Relaxed structures from a DFT study of Si on C's site next to a vacancy of C in SiC (P63mc); 4H polytype

They can include metastable forms, forms that only their symmetry keeps from distorting, and reference structures, such as a clean host or a free molecule. Many lattices were held, and may come from another functional. Learned potentials proposed many of the starting structures, and made any amorphous part.

A supercell with the defect (46 C and 49 Si atoms), relaxed in r2SCAN:
95
Lattice="9.2337 5.3311 0 -9.2337 5.3311 0 0 5.3311 10.0772" pbc="T T T"
Si -4.596 2.691 0.003
Si -2.896 5.238 0.033
Si -6.143 5.321 0.029
Si 3.105 5.33 0.005
Si -4.605 7.975 0.027
C 0.09 5.279 1.844
C -1.534 2.638 1.856
C 1.505 2.665 1.879
C -6.238 5.346 1.908
C 3.103 5.362 1.895
C 6.104 5.395 1.892
Si -1.707 7.806 1.903
C -4.734 8.012 1.911
C 1.593 8 1.888
C 4.664 8.131 1.899
C -0.02 10.66 1.891
Si -1.525 4.453 2.313
Si -0.011 1.785 2.511
Si 1.574 4.421 2.512
Si 4.605 4.449 2.538
Si -6.245 7.116 2.525
Si 3.131 7.159 2.525
Si 6.139 7.164 2.513
Si 1.503 9.762 2.533
Si -4.679 4.605 2.626
Si 0.183 6.995 2.58
Si -1.599 9.913 2.588
Si -3.511 6.803 2.686
C -1.59 4.482 4.309
C 1.538 4.437 4.407
C -6.178 7.1 4.421
C 3.079 7.108 4.418
C 6.139 7.117 4.407
C -4.628 9.772 4.428
C 1.522 9.766 4.422
C -0.013 12.45 4.402
C -3.145 7.1 4.509
C 0.033 7.093 4.453
C -1.554 9.806 4.461
C 4.576 9.759 4.491
Si -0.014 5.324 5.01
Si 3.073 5.335 5.048
Si -7.706 7.997 5.035
Si -1.549 7.993 5.016
Si 7.673 8.023 4.987
Si -3.1 10.674 5.05
Si -0.002 10.672 5.04
Si -3.106 5.324 5.07
Si -4.656 8.006 5.081
Si 1.548 7.996 5.062
Si 4.602 7.982 5.064
Si 3.05 10.66 5.069
C -0.003 5.321 6.9
C -1.532 7.985 6.909
C 1.55 7.993 6.94
C 4.611 7.968 6.949
C -6.147 10.663 6.948
C -3.084 10.653 6.922
C 0.025 10.657 6.906
C 3.08 10.658 6.947
C 6.156 10.656 6.937
C -1.545 13.338 6.888
C 1.546 13.324 6.916
C -4.635 8.002 6.952
Si -1.534 6.207 7.545
Si -3.072 8.873 7.54
Si 0.004 8.879 7.543
Si 6.134 8.886 7.534
Si -1.524 11.529 7.484
Si 0.014 14.219 7.516
Si 1.54 6.214 7.556
Si -6.162 8.89 7.575
Si 3.083 8.878 7.576
Si -4.593 11.528 7.607
Si 1.549 11.553 7.555
Si 4.617 11.556 7.57
C -1.473 11.508 9.337
C -1.521 6.192 9.437
C -3.047 8.843 9.418
C 0.013 8.874 9.435
C 6.127 8.893 9.405
C 1.577 11.552 9.441
C 0.036 14.218 9.4
C 1.553 6.211 9.455
C -6.148 8.89 9.464
C 3.092 8.873 9.466
C 4.631 11.564 9.466
C -4.541 11.501 9.554
Si -1.532 13.306 9.829
Si -1.518 7.959 10.047
Si 0.053 10.658 10.035
Si 1.544 7.989 10.069
Si 6.162 10.66 10.072
Si 1.554 13.321 10.072
Si 0.008 15.974 10.071

A supercell with the defect (46 C and 49 Si atoms), relaxed in HSE06:
95
Lattice="9.2337 5.3311 0 -9.2337 5.3311 0 0 5.3311 10.0772" pbc="T T T"
Si -4.595 2.692 0.002
Si -2.891 5.237 0.036
Si -6.142 5.321 0.029
Si 3.107 5.33 0.005
Si -4.603 7.974 0.029
C 0.092 5.279 1.844
C -1.534 2.638 1.855
C 1.504 2.665 1.878
C -6.24 5.346 1.909
C 3.104 5.363 1.895
C 6.103 5.396 1.892
Si -1.71 7.8 1.902
C -4.735 8.012 1.913
C 1.593 8.001 1.888
C 4.665 8.135 1.899
C -0.022 10.66 1.891
Si -1.525 4.455 2.307
Si -0.012 1.785 2.51
Si 1.575 4.421 2.511
Si 4.605 4.45 2.539
Si -6.246 7.116 2.525
Si 3.132 7.16 2.525
Si 6.139 7.166 2.513
Si 1.501 9.762 2.533
Si -4.685 4.603 2.629
Si 0.185 6.993 2.58
Si -1.601 9.913 2.589
Si -3.518 6.8 2.69
C -1.593 4.484 4.302
C 1.538 4.437 4.407
C -6.177 7.1 4.421
C 3.078 7.108 4.418
C 6.138 7.117 4.407
C -4.629 9.773 4.428
C 1.522 9.766 4.422
C -0.013 12.45 4.402
C -3.146 7.1 4.51
C 0.033 7.093 4.453
C -1.555 9.806 4.461
C 4.574 9.758 4.493
Si -0.016 5.324 5.008
Si 3.073 5.335 5.049
Si -7.706 7.997 5.034
Si -1.549 7.993 5.014
Si 7.673 8.024 4.985
Si -3.1 10.675 5.05
Si -0.003 10.673 5.039
Si -3.107 5.325 5.069
Si -4.657 8.006 5.081
Si 1.548 7.996 5.063
Si 4.601 7.981 5.066
Si 3.049 10.66 5.07
C -0.003 5.321 6.898
C -1.532 7.985 6.907
C 1.55 7.993 6.941
C -6.147 10.664 6.949
C -3.084 10.653 6.922
C 0.025 10.657 6.906
C 3.08 10.658 6.948
C 6.156 10.656 6.937
C -1.544 13.339 6.888
C 1.547 13.324 6.915
C -4.635 8.002 6.953
C 4.611 7.967 6.951
Si -1.534 6.208 7.544
Si -3.071 8.873 7.54
Si 0.004 8.88 7.542
Si 6.134 8.887 7.534
Si -1.524 11.529 7.482
Si 0.014 14.219 7.515
Si 1.54 6.214 7.556
Si -6.162 8.89 7.575
Si 3.083 8.878 7.577
Si -4.592 11.528 7.611
Si 1.549 11.553 7.555
Si 4.618 11.556 7.57
C -1.471 11.508 9.335
C -1.52 6.192 9.436
C -3.046 8.843 9.418
C 0.013 8.875 9.435
C 6.127 8.893 9.404
C 1.579 11.552 9.441
C 0.037 14.218 9.399
C 1.554 6.211 9.455
C -6.148 8.89 9.464
C 3.094 8.872 9.467
C 4.632 11.565 9.466
C -4.537 11.499 9.559
Si -1.532 13.305 9.824
Si -1.518 7.959 10.046
Si 0.054 10.659 10.034
Si 1.545 7.989 10.069
Si 6.163 10.66 10.072
Si 1.554 13.321 10.072
Si 0.008 15.974 10.071

A supercell with the defect (46 C and 49 Si atoms), relaxed in PBEsol:
95
Lattice="9.2337 5.3311 0 -9.2337 5.3311 0 0 5.3311 10.0772" pbc="T T T"
Si -4.596 2.691 0.001
Si -2.899 5.242 0.048
Si -6.142 5.322 0.028
Si 3.106 5.329 0.005
Si -4.602 7.974 0.028
C 0.085 5.279 1.844
C -1.538 2.643 1.857
C 1.504 2.664 1.877
C -6.236 5.344 1.908
C 3.103 5.363 1.895
C 6.102 5.395 1.891
Si -1.714 7.798 1.904
C -4.73 8.01 1.911
C 1.595 8.002 1.886
C 4.664 8.132 1.897
C -0.022 10.66 1.89
Si -1.54 4.464 2.313
Si -0.014 1.787 2.511
Si 1.574 4.421 2.512
Si 4.606 4.447 2.539
Si -6.244 7.114 2.525
Si 3.134 7.159 2.524
Si 6.138 7.164 2.513
Si 1.502 9.762 2.533
Si -4.676 4.595 2.621
Si 0.189 6.995 2.581
Si -1.6 9.914 2.589
Si -3.518 6.786 2.687
C -1.593 4.485 4.302
C 1.538 4.437 4.407
C -6.175 7.099 4.419
C 3.078 7.108 4.417
C 6.139 7.116 4.406
C -4.629 9.772 4.427
C 1.523 9.767 4.421
C -0.013 12.451 4.402
C -3.143 7.101 4.509
C 0.033 7.094 4.454
C -1.554 9.806 4.462
C 4.577 9.757 4.49
Si -0.017 5.323 5.007
Si 3.072 5.335 5.049
Si -7.705 7.997 5.034
Si -1.548 7.993 5.01
Si 7.673 8.026 4.985
Si -3.101 10.675 5.05
Si -0.001 10.674 5.039
Si -3.106 5.324 5.071
Si -4.656 8.007 5.081
Si 1.549 7.997 5.063
Si 4.602 7.98 5.066
Si 3.051 10.659 5.068
C -0.003 5.322 6.897
C -1.532 7.986 6.906
C 1.55 7.994 6.941
C -6.146 10.665 6.949
C -3.085 10.653 6.922
C 0.026 10.657 6.906
C 3.081 10.657 6.947
C 6.157 10.657 6.939
C -1.545 13.339 6.888
C 1.547 13.323 6.914
C -4.635 8.003 6.953
C 4.611 7.965 6.952
Si -1.534 6.21 7.545
Si -3.071 8.874 7.54
Si 0.003 8.88 7.542
Si 6.134 8.887 7.533
Si -1.525 11.529 7.481
Si 0.014 14.219 7.514
Si 1.539 6.214 7.556
Si -6.163 8.89 7.575
Si 3.084 8.879 7.577
Si -4.592 11.527 7.613
Si 1.55 11.553 7.556
Si 4.618 11.556 7.57
C -1.475 11.507 9.337
C -1.52 6.193 9.437
C -3.047 8.846 9.42
C 0.012 8.876 9.435
C 6.126 8.894 9.405
C 1.578 11.551 9.441
C 0.039 14.219 9.399
C 1.554 6.211 9.454
C -6.148 8.89 9.464
C 3.094 8.872 9.468
C 4.632 11.564 9.466
C -4.537 11.499 9.559
Si -1.53 13.307 9.822
Si -1.518 7.962 10.047
Si 0.051 10.659 10.036
Si 1.545 7.99 10.068
Si 6.163 10.66 10.072
Si 1.555 13.321 10.072
Si 0.009 15.975 10.071

A supercell with the defect (46 C and 49 Si atoms), relaxed in RPBE:
95
Lattice="9.2337 5.3311 0 -9.2337 5.3311 0 0 5.3311 10.0772" pbc="T T T"
Si -4.596 2.691 0.001
Si -6.142 5.322 0.028
Si 3.106 5.329 0.005
Si -4.602 7.973 0.028
Si -2.895 5.241 0.058
C 0.084 5.279 1.844
C -1.539 2.644 1.857
C 1.505 2.664 1.878
C -6.235 5.344 1.908
C 3.103 5.363 1.895
C 6.103 5.394 1.891
Si -1.714 7.797 1.904
C -4.728 8.01 1.911
C 1.594 8.002 1.886
C 4.665 8.133 1.898
C -0.022 10.659 1.89
Si -1.548 4.469 2.305
Si -0.014 1.787 2.511
Si 1.573 4.421 2.512
Si 4.607 4.447 2.539
Si -6.242 7.114 2.526
Si 3.133 7.159 2.525
Si 6.139 7.164 2.513
Si 1.502 9.762 2.533
Si -4.672 4.598 2.621
Si 0.186 6.996 2.58
Si -1.601 9.911 2.588
Si -3.515 6.781 2.684
C -1.594 4.486 4.299
C 1.537 4.437 4.407
C -6.175 7.099 4.42
C 3.078 7.108 4.417
C 6.139 7.116 4.406
C -4.629 9.772 4.427
C 1.522 9.767 4.421
C -0.014 12.451 4.402
C -3.142 7.1 4.506
C 0.033 7.095 4.453
C -1.554 9.805 4.461
C 4.577 9.756 4.49
Si -0.018 5.323 5.006
Si 3.073 5.335 5.049
Si -7.706 7.997 5.034
Si -1.548 7.993 5.009
Si 7.672 8.026 4.984
Si -3.101 10.675 5.05
Si -0.002 10.674 5.038
Si -3.106 5.323 5.07
Si -4.656 8.006 5.08
Si 1.549 7.997 5.063
Si 4.602 7.98 5.066
Si 3.051 10.659 5.068
C -0.004 5.321 6.897
C -1.533 7.986 6.906
C 1.55 7.994 6.941
C -6.146 10.665 6.95
C -3.085 10.653 6.922
C 0.025 10.657 6.907
C 3.081 10.657 6.947
C 6.157 10.657 6.938
C -1.545 13.339 6.887
C 1.547 13.323 6.915
C -4.634 8.002 6.953
C 4.611 7.965 6.952
Si -1.534 6.21 7.544
Si -3.07 8.875 7.542
Si 0.003 8.88 7.542
Si 6.134 8.886 7.534
Si -1.526 11.529 7.482
Si 0.014 14.219 7.515
Si 1.539 6.214 7.556
Si -6.162 8.89 7.575
Si 3.084 8.878 7.577
Si -4.591 11.527 7.615
Si 1.549 11.553 7.556
Si 4.618 11.556 7.57
C -1.475 11.507 9.339
C -1.521 6.193 9.436
C -3.047 8.847 9.421
C 0.012 8.875 9.434
C 6.127 8.894 9.406
C 1.578 11.551 9.441
C 0.038 14.219 9.4
C 1.554 6.211 9.454
C -6.148 8.89 9.464
C 3.095 8.872 9.468
C 4.632 11.565 9.466
C -4.535 11.498 9.561
Si -1.531 13.307 9.825
Si -1.519 7.962 10.048
Si 0.051 10.659 10.035
Si 1.545 7.989 10.068
Si 6.163 10.66 10.072
Si 1.554 13.321 10.072
Si 0.009 15.975 10.071
